Relaxed structures from a DFT study of HfCl4 adsorbed on amorphous Si2N2O with 1.7 NH2, 3.4 OH and 3.4 NH per nm²

They can include metastable forms and reference structures, such as a clean host or a free molecule. Learned potentials proposed many of the starting structures, and made any amorphous part.

A slab (Cl4H24HfN38O18Si35), relaxed in r2SCAN+rVV10 with the first 43 atoms held:
120
Lattice="10.922 0 0 0.0679 10.7905 0 0 0 33" pbc="T T F"
H 0.708 9.594 5
H 10.115 7.177 5.79
N 0.896 10.101 5.853
H 7.609 5.787 5.981
H 4.85 7.588 6.139
H 3.106 3.447 6.18
H 0.412 4.178 6.151
H 6.426 8.573 6.28
H 3.903 5.499 6.486
H 7.761 3.693 6.649
O 9.733 1.228 6.785
H 4.053 0.94 6.923
N 7.094 8.241 6.956
Si 10.594 10.637 6.956
N 2.712 3.195 7.079
Si 4.576 6.609 7.206
Si 7.427 6.565 7.23
Si 10.137 7.73 7.165
N 9.49 9.339 7.226
N 7.232 0.273 7.261
Si 1.631 9.395 7.302
H 3.095 9.39 7.338
N 7.762 3.068 7.436
Si 1.142 3.917 7.402
H 6.286 0.528 7.525
Si 8.35 1.5 7.583
N 0.922 7.84 7.628
Si 3.59 1.934 7.909
Si 7.85 9.495 7.861
N 6.018 6.035 8.082
N 8.939 6.819 8.06
N 0.775 10.541 8.269
N 3.588 7.161 8.469
O 0.424 2.97 8.571
N 1.164 5.246 8.554
Si 1.85 6.815 8.665
O 4.874 2.335 8.835
O 2.588 1.441 9.069
Si 8.107 3.356 9.133
N 8.503 1.684 9.304
N 9.365 4.446 9.44
Si 9.002 6.091 9.548
Si 0.161 4.258 9.594
Si 1.452 0.448 9.607
N 7.634 9.659 9.612
Si 6.156 5.463 9.725
N 6.685 3.828 9.956
Si 3.831 7.179 10.187
Si 7.753 0.541 10.253
Si 5.559 2.569 10.295
O 10.323 6.594 10.329
N 2.098 7.255 10.347
O 2.442 10.038 10.268
N 7.518 6.312 10.373
O 4.795 5.895 10.498
N 0.417 1.055 10.868
N 6.263 1.116 10.988
N 0.114 9.111 11.035
O 4.397 8.38 11.129
Si 1.784 8.784 11.054
O 4.591 3.374 11.298
N 0.419 4.022 11.329
Si 7.954 9.218 11.323
N 8.781 10.734 11.53
Si 10.414 7.659 11.573
Si 10.455 10.622 11.661
Si 0.828 2.409 11.882
Si 8.005 6.417 12.002
N 8.808 7.92 11.977
N 2.453 2.213 12.318
Si 5.92 0.185 12.473
N 6.641 9.329 12.451
Si 3.672 3.361 12.604
Si 3.962 8.991 12.635
Si 10.746 5.09 12.704
N 8.974 5.16 12.738
N 2.298 8.689 12.698
N 4.31 10.685 12.748
N 0.334 6.779 12.754
O 3.144 4.793 13.115
N 6.844 6.422 13.241
O 10.927 2.127 13.286
O 10.707 10.465 13.258
Si 3.236 1.12 13.418
Si 6.381 8.039 13.646
O 6.594 0.978 13.75
Si 1.392 7.711 13.801
N 4.374 2.411 13.873
O 6.789 3.698 13.87
Si 7.683 5.038 13.922
N 4.738 8.201 13.925
Si 0.33 0.807 14.228
N 0.552 4.577 14.163
Si 6.006 2.357 14.41
H 4.214 7.455 14.381
N 2.021 0.634 14.505
H 0.324 3.641 14.465
Si 2.206 4.984 14.475
N 2.327 6.648 14.768
O 0.718 8.72 14.885
O 7.31 8.272 15.043
H 2.286 10.679 15.165
H 7.377 9.19 15.337
H 3.347 3.385 15.493
N 8.32 5.279 15.549
H 9.333 5.415 15.52
H 0.106 8.356 15.543
H 9.569 0.831 15.7
O 10.523 0.935 15.664
O 2.7 4.068 15.713
H 2.38 6.927 15.739
N 6.309 2.285 16.081
H 8.156 4.448 16.12
Cl 5.399 5.887 16.187
H 6.173 1.417 16.578
H 6.018 3.061 16.662
Hf 7.406 6.963 16.986
Cl 9.704 7.694 17.079
Cl 6.448 8.917 17.906
Cl 7.599 5.553 18.831

A slab (H24N38O18Si35), relaxed in r2SCAN+rVV10 with the first 43 atoms held:
115
Lattice="10.922 0 0 0.0679 10.7905 0 0 0 29" pbc="T T F"
H 0.708 9.594 5
H 10.115 7.177 5.79
N 0.896 10.101 5.853
H 7.609 5.787 5.981
H 4.85 7.588 6.139
H 3.106 3.447 6.18
H 0.412 4.178 6.151
H 6.426 8.573 6.28
H 3.903 5.499 6.486
H 7.761 3.693 6.649
O 9.733 1.228 6.785
H 4.053 0.94 6.923
N 7.094 8.241 6.956
Si 10.594 10.637 6.956
N 2.712 3.195 7.079
Si 4.576 6.609 7.206
Si 7.427 6.565 7.23
Si 10.137 7.73 7.165
N 9.49 9.339 7.226
N 7.232 0.273 7.261
Si 1.631 9.395 7.302
H 3.095 9.39 7.338
N 7.762 3.068 7.436
Si 1.142 3.917 7.402
H 6.286 0.528 7.525
Si 8.35 1.5 7.583
N 0.922 7.84 7.628
Si 3.59 1.934 7.909
Si 7.85 9.495 7.861
N 6.018 6.035 8.082
N 8.939 6.819 8.06
N 0.775 10.541 8.269
N 3.588 7.161 8.469
O 0.424 2.97 8.571
N 1.164 5.246 8.554
Si 1.85 6.815 8.665
O 4.874 2.335 8.835
O 2.588 1.441 9.069
Si 8.107 3.356 9.133
N 8.503 1.684 9.304
N 9.365 4.446 9.44
Si 9.002 6.091 9.548
Si 0.161 4.258 9.594
Si 1.458 0.44 9.61
N 7.653 9.655 9.606
Si 6.163 5.465 9.729
N 6.686 3.828 9.953
Si 7.765 0.534 10.249
Si 3.832 7.168 10.187
Si 5.569 2.565 10.288
O 10.336 6.606 10.294
N 2.101 7.253 10.347
O 2.45 10.032 10.269
N 7.524 6.307 10.392
O 4.792 5.88 10.495
N 0.434 1.038 10.894
N 6.264 1.103 10.954
O 4.391 8.363 11.138
Si 1.807 8.778 11.067
N 0.136 9.108 11.077
O 4.607 3.352 11.314
N 0.417 4.019 11.325
Si 7.957 9.206 11.312
N 8.795 10.725 11.529
Si 10.423 7.641 11.555
Si 10.46 10.611 11.683
Si 0.831 2.419 11.875
Si 8.002 6.415 12.037
N 8.823 7.916 11.973
N 2.453 2.233 12.33
Si 5.92 0.175 12.432
N 6.624 9.33 12.397
Si 3.683 3.369 12.612
Si 10.744 5.076 12.716
N 0.364 6.746 12.708
N 2.315 8.674 12.718
Si 3.991 8.97 12.653
N 4.308 10.68 12.735
N 8.987 5.166 12.77
O 3.195 4.817 13.122
O 10.914 2.138 13.277
N 6.861 6.445 13.287
O 10.694 10.461 13.316
Si 3.244 1.117 13.4
O 6.595 0.996 13.684
Si 6.449 8.093 13.691
O 6.801 3.679 13.786
Si 1.383 7.668 13.778
N 4.357 2.408 13.899
Si 7.698 5.029 13.973
N 4.78 8.214 13.953
N 0.618 4.567 14.144
Si 0.332 0.856 14.223
Si 6.011 2.372 14.357
H 4.254 7.464 14.396
N 2.022 0.622 14.494
Si 2.247 5.003 14.471
H 10.776 9.067 14.549
H 0.287 3.728 14.59
N 2.36 6.673 14.784
O 0.537 8.491 14.915
O 7.404 8.482 14.965
H 2.268 10.574 15.038
H 7.516 9.425 15.116
H 3.422 3.436 15.464
O 10.447 0.92 15.631
N 8.205 5.083 15.583
O 2.788 4.122 15.725
H 2.207 6.909 15.758
H 8.707 5.897 15.907
N 6.178 2.39 16.057
H 7.566 4.74 16.286
H 0.037 1.143 16.41
H 7.113 2.279 16.427
H 5.537 1.831 16.602
